Relaxed structures: CsRbLi2Zn2O4

A uniaxial stress strained CsRbLi2Zn2O4 along [001]. Positive strain is tensile. Indices refer to the conventional cell of the ordered crystal (C222). On the tetragonal axes of the simpler crystal in which Cs and Rb aren't told apart, [001] is of the type <110>. The atoms and the rest of the lattice relaxed, so that the only stress is the imposed one.

CsRbLi2Zn2O4 (C222), -2% uniaxial strain along [001], relaxed in r2SCAN:
{"group": "C222", "cell": {"a": 5.01, "b": 11.806, "c": 4.89}, "sites": [["Cs", "2a", 0, 0, 0], ["Li", "4k", 0.25, 0.25, 0.25], ["O", "4g", 0, 0.3296, 0], ["O", "4h", 0, 0.1708, 0.5], ["Rb", "2c", 0, 0.5, 0.5], ["Zn", "4k", 0.25, 0.25, 0.7499]]}

CsRbLi2Zn2O4 (C222), -2% uniaxial strain along [001], relaxed in PBEsol:
{"group": "C222", "cell": {"a": 4.989, "b": 11.694, "c": 4.869}, "sites": [["Cs", "2a", 0, 0, 0], ["Li", "4k", 0.25, 0.25, 0.25], ["O", "4g", 0, 0.3315, 0], ["O", "4h", 0, 0.169, 0.5], ["Rb", "2c", 0, 0.5, 0.5], ["Zn", "4k", 0.25, 0.25, 0.75]]}

CsRbLi2Zn2O4 (C222), -2% uniaxial strain along [001], relaxed in r2SCAN+D3(BJ)-ATM:
{"group": "C222", "cell": {"a": 4.99, "b": 11.743, "c": 4.87}, "sites": [["Cs", "2a", 0, 0, 0], ["Li", "4k", 0.25, 0.25, 0.25], ["O", "4g", 0, 0.3303, 0], ["O", "4h", 0, 0.1701, 0.5], ["Rb", "2c", 0, 0.5, 0.5], ["Zn", "4k", 0.25, 0.25, 0.7499]]}

CsRbLi2Zn2O4 (C222), -1% uniaxial strain along [001], relaxed in r2SCAN:
{"group": "C222", "cell": {"a": 5.0, "b": 11.776, "c": 4.94}, "sites": [["Cs", "2a", 0, 0, 0], ["Li", "4k", 0.25, 0.25, 0.25], ["O", "4g", 0, 0.329, 0], ["O", "4h", 0, 0.1712, 0.5], ["Rb", "2c", 0, 0.5, 0.5], ["Zn", "4k", 0.25, 0.25, 0.7497]]}

CsRbLi2Zn2O4 (C222), -1% uniaxial strain along [001], relaxed in PBEsol:
{"group": "C222", "cell": {"a": 4.979, "b": 11.664, "c": 4.919}, "sites": [["Cs", "2a", 0, 0, 0], ["Li", "4k", 0.25, 0.25, 0.2499], ["O", "4g", 0, 0.331, 0], ["O", "4h", 0, 0.1693, 0.5], ["Rb", "2c", 0, 0.5, 0.5], ["Zn", "4k", 0.25, 0.25, 0.7499]]}

CsRbLi2Zn2O4 (C222), -1% uniaxial strain along [001], relaxed in r2SCAN+D3(BJ)-ATM:
{"group": "C222", "cell": {"a": 4.979, "b": 11.712, "c": 4.919}, "sites": [["Cs", "2a", 0, 0, 0], ["Li", "4k", 0.25, 0.25, 0.25], ["O", "4g", 0, 0.3298, 0], ["O", "4h", 0, 0.1704, 0.5], ["Rb", "2c", 0, 0.5, 0.5], ["Zn", "4k", 0.25, 0.25, 0.7497]]}

CsRbLi2Zn2O4 (C222), +1% uniaxial strain along [001], relaxed in r2SCAN:
{"group": "C222", "cell": {"a": 4.98, "b": 11.718, "c": 5.039}, "sites": [["Cs", "2a", 0, 0, 0], ["Li", "4k", 0.25, 0.25, 0.2499], ["O", "4g", 0, 0.3279, 0], ["O", "4h", 0, 0.172, 0.5], ["Rb", "2c", 0, 0.5, 0.5], ["Zn", "4k", 0.25, 0.25, 0.7495]]}

CsRbLi2Zn2O4 (C222), +1% uniaxial strain along [001], relaxed in PBEsol:
{"group": "C222", "cell": {"a": 4.959, "b": 11.609, "c": 5.018}, "sites": [["Cs", "2a", 0, 0, 0], ["Li", "4k", 0.25, 0.25, 0.2498], ["O", "4g", 0, 0.3298, 0], ["O", "4h", 0, 0.1701, 0.5], ["Rb", "2c", 0, 0.5, 0.5], ["Zn", "4k", 0.25, 0.25, 0.7497]]}

CsRbLi2Zn2O4 (C222), +1% uniaxial strain along [001], relaxed in r2SCAN+D3(BJ)-ATM:
{"group": "C222", "cell": {"a": 4.96, "b": 11.653, "c": 5.019}, "sites": [["Cs", "2a", 0, 0, 0], ["Li", "4k", 0.25, 0.25, 0.2498], ["O", "4g", 0, 0.3287, 0], ["O", "4h", 0, 0.1712, 0.5], ["Rb", "2c", 0, 0.5, 0.5], ["Zn", "4k", 0.25, 0.25, 0.7495]]}

CsRbLi2Zn2O4 (C222), +2% uniaxial strain along [001], relaxed in r2SCAN:
{"group": "C222", "cell": {"a": 4.971, "b": 11.691, "c": 5.089}, "sites": [["Cs", "2a", 0, 0, 0], ["Li", "4k", 0.25, 0.25, 0.2498], ["O", "4g", 0, 0.3273, 0], ["O", "4h", 0, 0.1724, 0.5], ["Rb", "2c", 0, 0.5, 0.5], ["Zn", "4k", 0.25, 0.25, 0.7495]]}

CsRbLi2Zn2O4 (C222), +2% uniaxial strain along [001], relaxed in PBEsol:
{"group": "C222", "cell": {"a": 4.95, "b": 11.582, "c": 5.068}, "sites": [["Cs", "2a", 0, 0, 0], ["Li", "4k", 0.25, 0.25, 0.2498], ["O", "4g", 0, 0.3293, 0], ["O", "4h", 0, 0.1706, 0.5], ["Rb", "2c", 0, 0.5, 0.5], ["Zn", "4k", 0.25, 0.25, 0.7496]]}

CsRbLi2Zn2O4 (C222), +2% uniaxial strain along [001], relaxed in r2SCAN+D3(BJ)-ATM:
{"group": "C222", "cell": {"a": 4.951, "b": 11.624, "c": 5.068}, "sites": [["Cs", "2a", 0, 0, 0], ["Li", "4k", 0.25, 0.25, 0.2498], ["O", "4g", 0, 0.3281, 0], ["O", "4h", 0, 0.1716, 0.5], ["Rb", "2c", 0, 0.5, 0.5], ["Zn", "4k", 0.25, 0.25, 0.7495]]}

CsRbLi2Zn2O4 (C222), +2% uniaxial strain along [001], other dimensions held, relaxed in r2SCAN:
{"group": "C222", "cell": {"a": 4.99, "b": 11.747, "c": 5.089}, "sites": [["Cs", "2a", 0, 0, 0], ["Li", "4k", 0.25, 0.25, 0.2498], ["O", "4g", 0, 0.3269, 0], ["O", "4h", 0, 0.1729, 0.5], ["Rb", "2c", 0, 0.5, 0.5], ["Zn", "4k", 0.25, 0.25, 0.7495]]}

CsRbLi2Zn2O4 (C222), +2% uniaxial strain along [001], other dimensions held, relaxed in PBEsol:
{"group": "C222", "cell": {"a": 4.969, "b": 11.636, "c": 5.068}, "sites": [["Cs", "2a", 0, 0, 0], ["Li", "4k", 0.25, 0.25, 0.2498], ["O", "4g", 0, 0.3288, 0], ["O", "4h", 0, 0.171, 0.5], ["Rb", "2c", 0, 0.5, 0.5], ["Zn", "4k", 0.25, 0.25, 0.7496]]}

CsRbLi2Zn2O4 (C222), +2% uniaxial strain along [001], other dimensions held, relaxed in r2SCAN+D3(BJ)-ATM:
{"group": "C222", "cell": {"a": 4.969, "b": 11.682, "c": 5.068}, "sites": [["Cs", "2a", 0, 0, 0], ["Li", "4k", 0.25, 0.25, 0.2498], ["O", "4g", 0, 0.3277, 0], ["O", "4h", 0, 0.1721, 0.5], ["Rb", "2c", 0, 0.5, 0.5], ["Zn", "4k", 0.25, 0.25, 0.7495]]}
